Relaxed point defects in SiB31P32 (P-43m)

Each is one defect in a periodic cell, named by the atoms that it adds and removes. Nearby atoms may have rearranged, and its site needn't be the most stable one. Unless it was free, the lattice is the bulk crystal's, which may come from another functional.

One interstitial H atom (B31HP32Si), relaxed in r2SCAN+rVV10 with the lattice free:
65
Lattice="9.122 0.0156 0.0156 0.0156 9.122 -0.0156 0.0156 -0.0156 9.122" pbc="T T T"
B 2.307 6.834 -0.007
Si 8.994 0.146 0.143
H 8.108 1.033 1.03
P 5.717 1.133 1.13
P 3.461 3.442 1.132
P 8.007 3.423 1.13
P 1.162 5.686 1.126
P 5.698 5.679 1.132
P 3.455 7.978 1.126
P 1.338 1.262 1.259
P 7.878 7.802 1.259
B 0.043 2.308 2.305
B 4.585 2.275 2.272
B 2.306 4.56 2.275
B 6.865 4.555 2.272
B 0.026 6.774 2.302
B 4.58 6.834 2.275
B 2.366 9.114 2.302
B 6.832 9.097 2.305
P 3.461 1.135 3.439
P 8.007 1.133 3.42
P 1.167 3.441 3.438
P 5.726 3.414 3.411
P 3.443 5.697 3.412
P 8.005 5.679 3.439
P 1.17 7.97 3.404
P 5.699 7.973 3.438
B 0.032 9.108 4.538
B 2.306 2.278 4.557
B 6.865 2.275 4.552
B 0.023 4.561 4.558
B 4.586 4.554 4.551
B 2.305 6.835 4.552
B 6.862 6.834 4.557
B 4.579 9.117 4.558
P 1.162 1.129 5.683
P 5.698 1.135 5.676
P 3.443 3.415 5.694
P 8.005 3.442 5.676
P 1.16 5.69 5.688
P 5.725 5.697 5.694
P 3.45 7.98 5.688
P 8.011 7.978 5.683
B 2.307 -0.004 6.831
B 0.026 2.305 6.771
B 4.58 2.278 6.831
B 2.305 4.555 6.832
B 6.862 4.56 6.831
B 4.585 6.835 6.832
B 9.144 6.834 6.831
B 6.835 9.114 6.771
P 7.878 1.262 7.799
P 1.219 7.921 7.918
P 3.455 1.129 7.975
P 1.17 3.407 7.967
P 5.699 3.441 7.97
P 3.45 5.69 7.978
P 8.011 5.686 7.975
P 5.733 7.97 7.967
B 2.366 2.305 9.111
B 6.832 2.308 9.094
B 0.032 4.541 9.105
B 4.579 4.561 9.114
B 6.835 6.774 9.111
B 4.599 9.108 9.105
